Relaxed point defects in BiGeTe3 (P-31m)

Each is one defect in a periodic cell, named by the atoms that it adds and removes. Nearby atoms may have rearranged, and its site needn't be the most stable one. Unless it was free, the lattice is the bulk crystal's, which may come from another functional.

Bi in place of one Ge atom (Bi11Ge9Te30, charge -3), relaxed in r2SCAN+rVV10:
50
Lattice="7.3587 0 -7.2579 0 12.7456 0 11.038 6.3728 7.2579" pbc="T T T"
Bi 7.361 8.503 -7.136
Te 5.878 2.591 -5.179
Te 9.734 4.252 -5.197
Te 6.132 6.369 -5.17
Te 9.845 8.509 -5.185
Te 5.88 10.247 -5.114
Te 10.387 12.665 -5.124
Bi 7.404 12.789 -5.009
Te 12.321 4.244 -2.055
Te 8.615 6.379 -2.068
Te 12.336 8.495 -2.068
Te 8.685 2.311 -2.008
Te 4.864 4.252 -1.966
Te 4.979 8.457 -1.964
Te 8.72 10.323 -1.961
Ge 7.324 12.685 -1.98
Te 4.579 12.808 -1.985
Te 12.301 12.753 -1.982
Ge 11.068 6.381 -1.276
Ge 3.671 6.385 -1.132
Ge 14.729 12.762 -1.079
Bi 7.374 4.26 -0.068
Bi 7.398 8.428 0.045
Bi 3.698 10.624 -0.018
Bi 11.042 10.584 -0.025
Bi 18.389 10.671 -0.002
Bi 11.036 14.884 -0.036
Bi 14.701 16.993 0.041
Bi 3.661 2.106 0.066
Bi 14.696 8.537 0.066
Ge 7.368 12.714 0.572
Ge 11.05 6.359 1.15
Ge 3.678 6.354 1.28
Ge 14.695 12.748 1.342
Te 6.262 10.644 1.818
Te 9.724 12.724 1.78
Te 6.284 14.786 1.791
Te 9.801 4.252 1.997
Te 13.485 6.361 2.04
Te 6.142 6.294 2.085
Te 9.858 8.475 2.053
Te 13.39 10.645 2.115
Te 13.409 14.877 2.08
Te 8.561 10.643 5.277
Te 12.264 12.826 5.265
Te 8.623 14.868 5.318
Te 12.175 8.483 5.42
Te 12.146 17.062 5.446
Te 8.611 6.418 5.45
Ge 11.008 6.404 6.621

Bi in place of one Ge atom (Bi11Ge9Te30, charge -2, atomic moments summing to 0.6 μB), relaxed in r2SCAN+rVV10:
50
Lattice="7.3587 0 -7.2579 0 12.7456 0 11.038 6.3728 7.2579" pbc="T T T"
Bi 7.343 4.293 -7.237
Bi 7.356 8.472 -7.155
Te 5.847 2.573 -5.192
Te 9.775 4.235 -5.208
Te 6.104 6.357 -5.168
Te 9.859 8.505 -5.209
Te 10.355 12.67 -5.171
Te 5.892 10.234 -5.136
Bi 7.381 12.788 -4.94
Te 12.33 4.25 -2.076
Te 8.609 6.383 -2.086
Te 12.317 8.499 -2.102
Te 8.662 15.014 -2.073
Te 4.853 4.249 -1.992
Te 4.942 8.454 -2.004
Te 8.633 10.425 -2.043
Te 4.671 12.797 -2.026
Te 12.315 12.765 -2.023
Ge 7.326 12.728 -1.685
Ge 11.074 6.377 -1.293
Ge 3.652 6.374 -1.164
Ge 14.74 12.753 -1.109
Bi 7.366 4.27 -0.085
Bi 11.041 10.603 -0.087
Bi 11.051 14.886 -0.056
Bi 7.377 8.446 -0.008
Bi 14.678 8.53 0.046
Bi 3.713 10.603 -0.024
Bi 3.686 2.124 0.068
Bi 14.702 16.982 0.061
Ge 7.385 12.735 0.796
Ge 11.049 6.367 1.131
Ge 3.688 6.355 1.245
Ge 14.676 12.736 1.308
Te 9.786 12.728 1.826
Te 6.266 10.622 1.874
Te 6.29 14.838 1.878
Te 9.799 4.253 1.962
Te 6.168 6.317 2.026
Te 13.474 6.365 2.04
Te 9.843 8.491 1.988
Te 13.343 10.639 2.054
Te 13.385 14.861 2.063
Te 8.586 10.629 5.271
Te 12.246 12.794 5.251
Te 8.625 14.874 5.316
Te 8.672 6.395 5.511
Te 12.192 8.438 5.487
Te 12.15 17.082 5.505
Ge 11.03 6.394 6.722

Bi in place of one Te atom (Bi11Ge10Te29, charge +1), relaxed in r2SCAN+rVV10:
50
Lattice="7.3587 0 -7.2579 0 12.7456 0 11.038 6.3728 7.2579" pbc="T T T"
Bi 7.343 4.192 -7.167
Bi 7.337 8.478 -7.125
Ge 7.367 12.706 -5.816
Te 6.009 2.108 -5.214
Te 9.941 8.534 -5.249
Te 6.001 10.575 -5.181
Te 9.793 4.232 -5.134
Te 6.069 6.359 -5.114
Bi 9.864 12.801 -4.589
Te 8.72 14.674 -2.446
Te 12.279 4.251 -2.071
Te 8.533 6.425 -2.085
Te 12.331 8.478 -2.138
Te 8.536 10.532 -2.095
Te 4.79 4.207 -1.999
Te 4.839 8.515 -2.02
Te 4.84 12.835 -2.019
Te 12.373 12.779 -2.032
Ge 11.039 6.391 -1.295
Ge 7.334 12.699 -1.345
Ge 3.59 6.334 -1.203
Ge 14.84 12.743 -1.19
Bi 3.706 10.569 -0.204
Bi 7.289 4.295 -0.121
Bi 11.083 10.625 -0.104
Bi 11.082 14.877 -0.069
Bi 7.405 8.517 -0.014
Bi 14.698 8.472 -0.007
Bi 14.725 17.022 -0.016
Bi 3.647 2.01 0.337
Ge 11.017 6.375 1.12
Ge 7.424 12.768 1.083
Ge 3.705 6.342 1.212
Ge 14.68 12.732 1.221
Te 9.761 4.252 1.904
Te 6.225 6.232 1.905
Te 9.825 8.532 1.945
Te 6.077 10.684 1.911
Te 9.874 12.69 1.912
Te 13.451 6.365 1.999
Te 13.403 10.61 1.987
Te 6.292 14.891 2.031
Te 13.398 14.883 1.956
Te 8.641 6.401 5.318
Te 8.656 10.583 5.258
Te 12.16 12.749 5.321
Te 8.701 14.887 5.292
Te 12.149 16.957 5.28
Te 12.331 8.475 5.456
Ge 11.063 6.356 6.27

Bi in place of one Te atom (Bi11Ge10Te29, charge -1), relaxed in r2SCAN+rVV10:
50
Lattice="7.3587 0 -7.2579 0 12.7456 0 11.038 6.3728 7.2579" pbc="T T T"
Bi 7.362 8.486 -7.242
Ge 7.434 12.721 -5.955
Te 6.1 2.115 -5.276
Te 6.153 6.332 -5.269
Te 6.077 10.59 -5.261
Te 9.788 4.227 -5.245
Te 9.792 8.457 -5.232
Bi 9.966 12.685 -4.994
Te 4.902 4.212 -2.057
Te 4.969 8.478 -2.069
Te 12.244 4.245 -2.037
Te 8.555 6.374 -2.034
Te 12.242 8.521 -2.029
Te 8.574 10.625 -2.038
Te 4.862 12.74 -1.987
Te 12.262 12.742 -2.006
Te 8.577 14.878 -2.016
Ge 3.732 6.359 -1.262
Ge 11.017 6.374 -1.226
Ge 7.324 12.742 -1.212
Ge 14.736 12.747 -1.215
Bi 7.295 4.255 -0.058
Bi 7.302 8.491 -0.058
Bi 0.023 4.224 -0.018
Bi 14.722 8.482 -0.017
Bi 11.03 10.603 0.004
Bi 11.021 14.88 -0.004
Bi 14.726 16.994 -0.012
Bi 3.612 10.699 0.115
Bi 3.625 2.002 0.151
Ge 3.672 6.351 1.155
Ge 11.038 6.368 1.188
Ge 7.364 12.728 1.202
Ge 14.726 12.731 1.197
Te 9.794 4.231 1.985
Te 6.138 6.363 1.98
Te 13.506 6.358 1.997
Te 9.816 8.492 2.009
Te 6.155 10.58 2.014
Te 13.477 10.594 1.993
Te 9.832 12.74 2.008
Te 6.169 14.868 2.03
Te 13.492 14.862 2.006
Te 8.578 6.374 5.249
Te 8.601 10.614 5.231
Te 12.276 12.752 5.246
Te 8.61 14.887 5.244
Te 12.311 8.463 5.3
Te 12.276 16.998 5.294
Ge 11.029 6.362 6.147

Ge in place of one Bi atom (Bi9Ge11Te30, charge +1), relaxed in r2SCAN+rVV10:
50
Lattice="7.3587 0 -7.2579 0 12.7456 0 11.038 6.3728 7.2579" pbc="T T T"
Ge 7.367 12.772 -6.042
Te 6.257 6.166 -5.361
Te 6.241 2.256 -5.325
Te 9.618 4.276 -5.34
Te 9.839 8.53 -5.269
Te 9.84 12.723 -5.258
Te 6.14 10.621 -5.246
Te 4.901 8.47 -2.056
Te 4.877 12.818 -2.051
Te 4.93 4.231 -2.025
Te 12.276 4.235 -2.007
Te 8.604 6.4 -2.017
Te 12.298 8.532 -1.992
Te 8.563 10.612 -2.006
Te 12.308 12.723 -2
Te 8.657 14.88 -2.02
Ge 3.647 6.343 -1.236
Ge 11.071 6.379 -1.194
Ge 14.77 12.72 -1.197
Ge 7.356 12.771 -1.223
Bi 3.643 2.166 -0.002
Bi 7.378 4.258 -0.02
Bi 0.026 8.455 -0.012
Bi 7.328 8.491 0.005
Bi 14.759 8.503 0.016
Bi 3.675 10.649 -0.044
Bi 11.026 10.612 0.007
Bi 11.068 14.856 0.019
Bi 14.74 16.991 0.007
Ge 3.646 6.358 1.184
Ge 11.047 6.372 1.222
Ge 14.772 12.689 1.221
Ge 7.325 12.762 1.194
Te 9.815 4.215 2.004
Te 6.115 6.319 2.001
Te 9.782 8.497 2.011
Te 6.104 10.617 1.999
Te 13.467 10.589 2.021
Te 9.788 12.745 2.021
Te 13.563 14.837 2.029
Te 6.082 14.899 1.995
Te 13.512 6.388 2.065
Te 8.553 6.376 5.238
Te 12.244 17.027 5.24
Te 12.155 8.673 5.325
Te 12.189 12.59 5.302
Te 8.597 14.891 5.259
Te 8.768 10.616 5.353
Ge 11.018 6.427 6.051
Ge 11.046 10.618 7.243

Ge in place of one Bi atom (Bi9Ge11Te30, charge -1), relaxed in r2SCAN+rVV10:
50
Lattice="7.3587 0 -7.2579 0 12.7456 0 11.038 6.3728 7.2579" pbc="T T T"
Bi 7.359 8.395 -7.254
Ge 7.366 4.24 -7.227
Ge 7.343 12.741 -6.044
Te 6.213 2.196 -5.299
Te 9.694 4.23 -5.292
Te 6.188 6.274 -5.28
Te 9.812 8.483 -5.249
Te 6.135 10.577 -5.242
Te 9.817 12.727 -5.248
Te 4.893 4.241 -2.008
Te 12.278 4.245 -2.007
Te 8.586 6.374 -2.007
Te 4.891 8.502 -2.006
Te 12.286 8.522 -1.996
Te 8.58 10.611 -2
Te 12.272 12.724 -2.002
Te 4.872 12.764 -2.017
Te 8.597 14.877 -2.005
Ge 3.636 6.362 -1.205
Ge 11.054 6.379 -1.197
Ge 7.335 12.744 -1.21
Ge 14.746 12.724 -1.192
Bi 3.583 2.16 0.001
Bi 7.351 4.234 -0.001
Bi 7.332 8.483 -0.001
Bi 14.808 8.535 -0.005
Bi 3.668 10.626 -0.016
Bi 11.057 10.605 0.018
Bi 11.054 14.857 0
Bi 14.737 16.999 0.037
Ge 3.649 6.329 1.205
Ge 11.065 6.37 1.217
Ge 7.35 12.745 1.204
Ge 14.757 12.731 1.219
Te 9.819 4.22 1.998
Te 6.125 6.34 2.013
Te 13.526 6.397 2.031
Te 9.796 8.481 2.023
Te 6.124 10.597 2.005
Te 13.503 10.59 2.006
Te 9.818 12.743 2.017
Te 6.112 14.868 2.011
Te 13.498 14.852 2.024
Te 8.58 6.365 5.257
Te 12.187 8.6 5.327
Te 8.703 10.642 5.306
Te 12.2 12.629 5.311
Te 8.59 14.89 5.274
Te 12.258 16.984 5.256
Ge 11.053 6.387 6.06

Ge in place of one Te atom (Bi10Ge11Te29, charge +2), loosely relaxed in r2SCAN+rVV10:
50
Lattice="7.3587 0 -7.2579 0 12.7456 0 11.038 6.3728 7.2579" pbc="T T T"
Bi 7.336 4.203 -7.166
Bi 7.316 8.485 -7.127
Ge 7.442 12.683 -5.572
Te 9.952 8.546 -5.256
Te 6.036 2.126 -5.188
Te 9.846 4.19 -5.235
Te 5.951 10.551 -5.22
Te 6.038 6.331 -5.097
Ge 9.597 12.619 -3.993
Te 8.672 14.736 -2.39
Te 8.506 10.683 -2.272
Te 4.786 12.778 -2.168
Te 4.85 4.279 -2.092
Te 12.314 4.274 -2.148
Te 8.593 6.426 -2.094
Te 12.404 8.499 -2.146
Te 12.374 12.81 -2.119
Te 4.826 8.537 -2.02
Ge 7.242 12.772 -1.367
Ge 11.097 6.409 -1.335
Ge 3.551 6.387 -1.215
Ge 14.826 12.748 -1.202
Bi 3.752 2.243 -0.21
Bi 3.712 10.543 -0.152
Bi 11.123 10.663 -0.188
Bi 11.122 14.869 -0.131
Bi 14.72 17.021 -0.055
Bi 7.456 4.31 -0.035
Bi 14.735 8.473 0.019
Bi 7.418 8.434 0.058
Ge 11.059 6.397 1.083
Ge 7.395 12.782 1.055
Ge 3.69 6.345 1.201
Ge 14.658 12.746 1.211
Te 9.852 12.729 1.832
Te 9.807 4.267 1.911
Te 6.246 6.31 1.912
Te 9.854 8.558 1.893
Te 13.339 10.634 1.945
Te 6.129 10.667 1.907
Te 6.188 14.89 1.914
Te 13.398 14.9 1.945
Te 13.469 6.351 2.001
Te 8.645 10.59 5.255
Te 12.136 12.731 5.303
Te 8.703 14.885 5.277
Te 8.75 6.407 5.423
Te 12.196 8.484 5.367
Te 12.151 16.955 5.361
Ge 11.14 6.344 6.472

Ge in place of one Te atom (Bi10Ge11Te29, charge -2), relaxed in r2SCAN+rVV10:
50
Lattice="7.3587 0 -7.2579 0 12.7456 0 11.038 6.3728 7.2579" pbc="T T T"
Bi 7.366 8.507 -7.248
Ge 7.609 12.744 -5.942
Te 6.144 2.107 -5.297
Te 6.149 6.342 -5.291
Te 6.132 10.632 -5.284
Te 9.757 4.251 -5.234
Te 9.752 8.451 -5.195
Ge 9.915 12.724 -5.052
Te 4.869 4.221 -2.052
Te 4.941 8.52 -2.093
Te 12.241 12.754 -2.056
Te 12.253 4.264 -2.038
Te 8.541 6.381 -2.031
Te 12.243 8.525 -2.035
Te 8.575 10.655 -2.049
Te 4.837 12.731 -1.956
Te 8.568 14.878 -2.038
Ge 3.736 6.393 -1.281
Ge 11.005 6.383 -1.232
Ge 7.294 12.753 -1.216
Ge 14.71 12.756 -1.232
Bi 7.248 4.249 -0.095
Bi 7.249 8.534 -0.098
Bi 0.032 4.227 -0.03
Bi 14.747 8.484 -0.017
Bi 11.025 10.616 -0.018
Bi 11.016 14.89 -0.03
Bi 14.754 17.012 0.001
Bi 3.533 1.899 0.288
Bi 3.506 10.826 0.296
Ge 3.65 6.368 1.141
Ge 11.033 6.376 1.182
Ge 7.353 12.743 1.202
Ge 14.726 12.738 1.181
Te 9.792 4.237 1.969
Te 6.122 6.38 1.953
Te 13.506 6.373 1.993
Te 9.814 8.502 1.991
Te 6.163 10.592 2.031
Te 13.482 10.6 1.982
Te 9.832 12.752 1.988
Te 6.165 14.874 2.046
Te 13.492 14.87 1.993
Te 8.583 6.382 5.249
Te 8.599 10.626 5.226
Te 12.278 12.771 5.228
Te 8.603 14.897 5.24
Te 12.34 8.472 5.308
Te 12.316 17.014 5.322
Ge 11.042 6.375 6.162

Te in place of one Bi atom (Bi9Ge10Te31, charge +1), relaxed in r2SCAN+rVV10:
50
Lattice="7.3587 0 -7.2579 0 12.7456 0 11.038 6.3728 7.2579" pbc="T T T"
Ge 7.393 12.741 -6.052
Te 6.182 2.165 -5.27
Te 9.748 4.237 -5.287
Te 6.199 6.313 -5.299
Te 6.119 10.613 -5.26
Te 9.816 8.515 -5.247
Te 9.853 12.731 -5.246
Te 4.921 4.239 -2.021
Te 12.255 4.242 -2.04
Te 8.582 6.385 -2.018
Te 4.901 8.501 -2.028
Te 12.281 8.526 -2
Te 8.58 10.613 -2.02
Te 12.271 12.726 -2.023
Te 4.9 12.776 -2.044
Te 8.624 14.887 -1.998
Ge 3.684 6.358 -1.213
Ge 11.046 6.375 -1.208
Ge 7.366 12.752 -1.213
Ge 14.727 12.759 -1.205
Bi 3.709 2.116 -0.009
Te 0.004 4.248 0
Bi 7.384 4.251 -0.005
Bi 7.352 8.484 -0.007
Bi 14.693 8.486 0.003
Bi 3.702 10.621 0.002
Bi 11.029 10.622 0.002
Bi 11.049 14.859 -0.002
Bi 14.708 16.997 -0.007
Ge 3.674 6.382 1.198
Ge 11.039 6.37 1.205
Ge 7.357 12.741 1.2
Ge 14.727 12.718 1.205
Te 9.82 4.216 2.002
Te 6.132 6.349 2.014
Te 13.504 6.385 2.036
Te 9.791 8.491 2.008
Te 6.146 10.592 2.02
Te 13.486 10.585 2.004
Te 9.821 12.751 2.01
Te 13.519 14.842 2.045
Te 6.125 14.877 2.003
Te 8.553 6.362 5.235
Te 12.28 17.031 5.24
Te 12.22 8.585 5.287
Te 8.651 10.624 5.278
Te 12.228 12.703 5.268
Te 8.59 14.908 5.251
Ge 11.009 6.391 6.054
Bi 11.041 14.905 7.242

Te in place of one Bi atom (Bi9Ge10Te31, charge -1), relaxed in r2SCAN+rVV10:
50
Lattice="7.3587 0 -7.2579 0 12.7456 0 11.038 6.3728 7.2579" pbc="T T T"
Bi 7.28 8.401 -7.091
Ge 7.377 12.82 -6.095
Te 6.163 2.257 -5.329
Te 9.64 4.243 -5.316
Te 6.094 10.697 -5.281
Te 9.801 8.498 -5.182
Te 9.799 12.799 -5.186
Te 6.016 6.65 -4.828
Te 12.237 4.235 -2.091
Te 4.844 4.255 -2.015
Te 8.548 6.372 -2.035
Te 12.288 8.509 -2.033
Te 8.606 10.587 -2.012
Te 12.334 12.725 -1.97
Te 4.845 12.783 -1.99
Te 8.541 14.876 -2.038
Te 4.807 8.578 -1.933
Ge 11.03 6.371 -1.257
Ge 3.602 6.376 -1.194
Ge 7.33 12.708 -1.24
Ge 14.798 12.722 -1.113
Bi 14.731 17.011 -0.096
Bi 3.621 2.118 0.018
Bi 7.326 4.218 -0.04
Bi 7.323 8.484 -0.001
Bi 14.738 8.486 -0.015
Bi 11.067 10.614 0.011
Bi 11.034 14.86 -0.036
Bi 3.629 10.596 0.056
Ge 3.615 6.352 1.217
Ge 11.035 6.351 1.157
Ge 7.384 12.729 1.179
Ge 14.775 12.784 1.319
Te 13.526 6.292 1.912
Te 13.422 14.924 1.944
Te 9.78 4.228 1.975
Te 6.095 6.332 1.995
Te 9.811 8.474 1.993
Te 6.171 10.594 2.042
Te 13.501 10.608 2.018
Te 9.861 12.726 1.983
Te 6.185 14.862 2.024
Te 12.657 8.153 4.966
Te 8.658 6.412 5.214
Te 8.663 10.585 5.256
Te 12.158 12.715 5.299
Te 8.663 14.816 5.254
Te 12.216 16.817 5.365
Ge 11.152 6.355 5.999
Te 10.955 10.595 7.173

Te in place of one Ge atom (Bi10Ge9Te31, charge +2), relaxed in r2SCAN+rVV10:
50
Lattice="7.3587 0 -7.2579 0 12.7456 0 11.038 6.3728 7.2579" pbc="T T T"
Te 7.396 12.7 -5.971
Te 9.811 4.237 -5.255
Te 6.126 6.354 -5.26
Te 9.821 8.503 -5.274
Te 6.083 2.239 -5.151
Te 5.98 10.4 -5.124
Te 10.084 12.751 -5.098
Te 4.92 4.238 -2.014
Te 12.25 4.239 -2.021
Te 8.57 6.386 -2.022
Te 4.938 8.517 -2.012
Te 12.268 8.526 -2.014
Te 8.599 10.616 -2.013
Te 4.918 12.764 -2.016
Te 12.219 12.755 -2.037
Te 8.61 14.906 -2.002
Ge 14.694 12.757 -1.254
Ge 3.686 6.37 -1.21
Ge 11.031 6.378 -1.205
Ge 7.384 12.757 -1.21
Bi 3.759 2.142 0.003
Bi 7.391 4.274 0.017
Bi 7.391 8.477 0.018
Bi 14.635 8.541 -0.032
Bi 3.777 10.595 -0.012
Bi 11.011 10.637 0.003
Bi 18.37 14.822 -0.013
Bi 11.006 14.867 0.009
Bi 14.637 16.961 -0.023
Ge 3.698 6.37 1.211
Ge 11.033 6.373 1.207
Ge 7.371 12.743 1.201
Ge 14.692 12.738 1.168
Te 9.8 4.223 2.01
Te 6.161 6.369 2.028
Te 13.502 6.375 1.998
Te 9.813 8.51 2.023
Te 6.133 10.6 2.009
Te 13.488 10.592 1.998
Te 9.826 12.739 2.027
Te 6.142 14.88 2.013
Te 13.496 14.872 2.034
Te 8.53 6.366 5.231
Te 12.283 8.528 5.247
Te 8.589 10.628 5.234
Te 12.246 12.75 5.232
Te 8.581 14.897 5.237
Te 12.261 16.975 5.254
Ge 11.015 6.382 5.827
Bi 11.04 10.681 7.24

Te in place of one Ge atom (Bi10Ge9Te31, charge -2), relaxed in r2SCAN+rVV10:
50
Lattice="7.3587 0 -7.2579 0 12.7456 0 11.038 6.3728 7.2579" pbc="T T T"
Te 9.758 4.211 -5.272
Te 6.169 6.449 -5.317
Te 9.804 8.512 -5.309
Te 5.795 2.626 -5.195
Te 6.046 10.312 -5.249
Te 10.289 12.615 -5.167
Te 7.395 12.886 -5.056
Te 12.201 8.533 -2.07
Te 8.546 10.6 -2.052
Te 4.874 12.783 -2.084
Te 4.904 4.232 -1.97
Te 12.26 4.244 -2.03
Te 8.578 6.36 -2.037
Te 4.98 8.452 -2.037
Te 12.263 12.743 -2.005
Te 8.578 14.887 -2.047
Ge 7.338 12.748 -1.268
Ge 3.683 6.367 -1.19
Ge 11.035 6.377 -1.221
Ge 14.733 12.764 -1.199
Bi 3.647 10.613 -0.164
Bi 14.735 8.497 -0.102
Bi 14.773 17.05 -0.055
Bi 3.614 2.071 0
Bi 7.355 4.239 -0.012
Bi 7.365 8.487 0
Bi 11.036 10.614 -0.014
Bi 11.048 14.872 -0.016
Ge 3.67 6.357 1.221
Ge 11.073 6.369 1.202
Ge 7.356 12.734 1.156
Ge 14.728 12.747 1.214
Te 9.836 4.234 2.004
Te 6.15 6.346 2.032
Te 13.547 6.401 1.983
Te 9.839 8.483 2.033
Te 6.142 10.582 1.954
Te 13.425 10.618 1.975
Te 9.82 12.734 1.982
Te 6.171 14.873 1.995
Te 13.47 14.884 1.976
Te 12.333 16.943 5.104
Te 8.527 6.401 5.195
Te 8.587 10.648 5.169
Te 12.294 12.709 5.169
Te 8.589 14.91 5.199
Te 12.232 8.444 5.332
Ge 11.002 6.245 6.446
Bi 11.093 14.894 7.088
Bi 11.018 10.602 7.202

Te in place of one Ge atom (Bi10Ge9Te31, charge -4), loosely relaxed in r2SCAN+rVV10:
50
Lattice="7.3587 0 -7.2579 0 12.7456 0 11.038 6.3728 7.2579" pbc="T T T"
Bi 7.379 8.528 -7.218
Bi 7.371 4.24 -7.147
Te 5.752 2.457 -5.231
Te 9.798 8.434 -5.222
Te 9.769 4.19 -5.135
Te 6.138 6.412 -5.099
Te 5.953 10.397 -5.148
Te 7.513 12.832 -5.045
Te 10.408 12.556 -4.925
Te 12.215 8.581 -2.174
Te 12.299 4.248 -2.09
Te 8.719 2.348 -2.023
Te 8.524 6.364 -2.038
Te 8.643 10.278 -1.959
Te 4.444 12.755 -2.012
Te 12.368 12.757 -2.026
Te 4.843 4.139 -1.921
Te 4.978 8.464 -1.904
Ge 7.266 12.697 -1.945
Ge 11.013 6.41 -1.349
Ge 14.82 12.807 -1.176
Ge 3.67 6.331 -1.149
Bi 14.703 8.547 -0.279
Bi 14.761 17.14 -0.213
Bi 11.004 10.638 -0.066
Bi 11.076 14.876 -0.064
Bi 7.361 4.202 -0.032
Bi 3.7 10.605 0.036
Bi 3.627 1.984 0.124
Bi 7.376 8.426 0.122
Ge 7.396 12.707 0.652
Ge 11.082 6.383 1.078
Ge 14.774 12.781 1.241
Ge 3.689 6.292 1.264
Te 13.556 6.461 1.843
Te 9.812 12.75 1.842
Te 9.89 4.235 1.94
Te 6.261 10.615 1.933
Te 13.478 10.637 1.911
Te 6.238 14.773 1.88
Te 13.559 14.962 1.941
Te 9.91 8.496 2.032
Te 6.146 6.266 2.154
Te 8.413 6.46 4.919
Te 8.724 10.729 5.182
Te 8.666 14.931 5.19
Te 12.252 12.75 5.268
Te 12.131 8.461 5.489
Te 12.175 17.084 5.467
Ge 10.703 6.392 6.543

Te in place of one Ge atom (Bi10Ge9Te31, charge -1, atomic moments summing to 0.6 μB), relaxed in r2SCAN+rVV10:
50
Lattice="7.3587 0 -7.2579 0 12.7456 0 11.038 6.3728 7.2579" pbc="T T T"
Te 5.844 2.579 -5.26
Te 9.774 4.211 -5.277
Te 6.141 6.411 -5.285
Te 9.812 8.501 -5.307
Te 6.005 10.252 -5.242
Te 10.264 12.636 -5.211
Te 7.368 12.815 -5.155
Te 12.209 8.53 -2.094
Te 8.541 10.597 -2.05
Te 4.885 12.773 -2.079
Te 8.58 14.874 -2.058
Te 4.913 4.227 -2.004
Te 12.263 4.249 -2.046
Te 8.57 6.365 -2.042
Te 4.976 8.447 -2.043
Te 12.26 12.751 -2.025
Ge 3.685 6.356 -1.216
Ge 11.034 6.379 -1.239
Ge 7.342 12.743 -1.245
Ge 14.723 12.766 -1.211
Bi 14.693 8.531 -0.093
Bi 3.706 10.591 -0.122
Bi 3.676 2.103 0.002
Bi 7.362 4.246 -0.028
Bi 7.367 8.473 -0.002
Bi 11.026 10.621 -0.043
Bi 11.039 14.872 -0.031
Bi 14.728 17.008 -0.019
Ge 3.675 6.352 1.197
Ge 11.066 6.37 1.18
Ge 7.365 12.733 1.174
Ge 14.709 12.745 1.204
Te 9.827 4.233 1.986
Te 6.153 6.336 2.007
Te 13.532 6.402 1.984
Te 9.836 8.489 2.01
Te 6.154 10.579 1.974
Te 13.412 10.622 1.966
Te 9.834 12.734 1.973
Te 6.185 14.879 2.003
Te 13.444 14.872 1.994
Te 12.295 12.739 5.148
Te 8.589 10.651 5.176
Te 8.585 14.907 5.207
Te 8.61 6.385 5.315
Te 12.265 17.034 5.266
Te 12.254 8.466 5.354
Ge 11.037 6.354 6.47
Bi 11.065 14.857 7.14
Bi 11.029 10.651 7.193

Te in place of one Ge atom (Bi10Ge9Te31, charge -3, atomic moments summing to 0.6 μB), relaxed in r2SCAN+rVV10:
50
Lattice="7.3587 0 -7.2579 0 12.7456 0 11.038 6.3728 7.2579" pbc="T T T"
Bi 7.36 4.237 -7.242
Te 5.813 2.509 -5.197
Te 9.756 4.195 -5.219
Te 6.153 6.416 -5.183
Te 9.798 8.458 -5.229
Te 5.978 10.359 -5.168
Te 10.402 12.607 -5.016
Te 7.481 12.824 -4.995
Te 12.291 4.242 -2.061
Te 8.576 6.347 -2.077
Te 12.23 8.543 -2.113
Te 8.709 2.312 -2.018
Te 4.858 4.201 -1.957
Te 4.937 8.462 -1.976
Te 8.691 10.371 -2.027
Te 4.58 12.753 -2.046
Te 12.326 12.763 -1.987
Ge 7.324 12.711 -1.86
Ge 11.029 6.387 -1.292
Ge 3.654 6.35 -1.175
Ge 14.772 12.791 -1.131
Bi 14.701 8.517 -0.141
Bi 14.733 17.089 -0.116
Bi 7.354 4.228 -0.036
Bi 0.032 8.531 -0.014
Bi 7.365 8.46 0.003
Bi 3.665 10.609 -0.019
Bi 11.043 10.628 -0.022
Bi 11.073 14.876 -0.004
Bi 3.639 2.024 0.055
Ge 7.393 12.718 0.71
Ge 11.063 6.371 1.128
Ge 3.648 6.323 1.227
Ge 14.741 12.769 1.282
Te 13.519 6.403 1.936
Te 6.236 10.616 1.869
Te 9.788 12.733 1.873
Te 6.236 14.783 1.876
Te 9.834 4.249 1.984
Te 6.102 6.317 2.048
Te 9.86 8.482 2.013
Te 13.465 10.63 2.008
Te 13.522 14.927 2.018
Te 8.475 6.444 5.138
Te 8.61 10.687 5.207
Te 12.254 12.762 5.224
Te 8.634 14.906 5.227
Te 12.217 17.038 5.322
Te 12.192 8.479 5.381
Ge 10.878 6.368 6.513
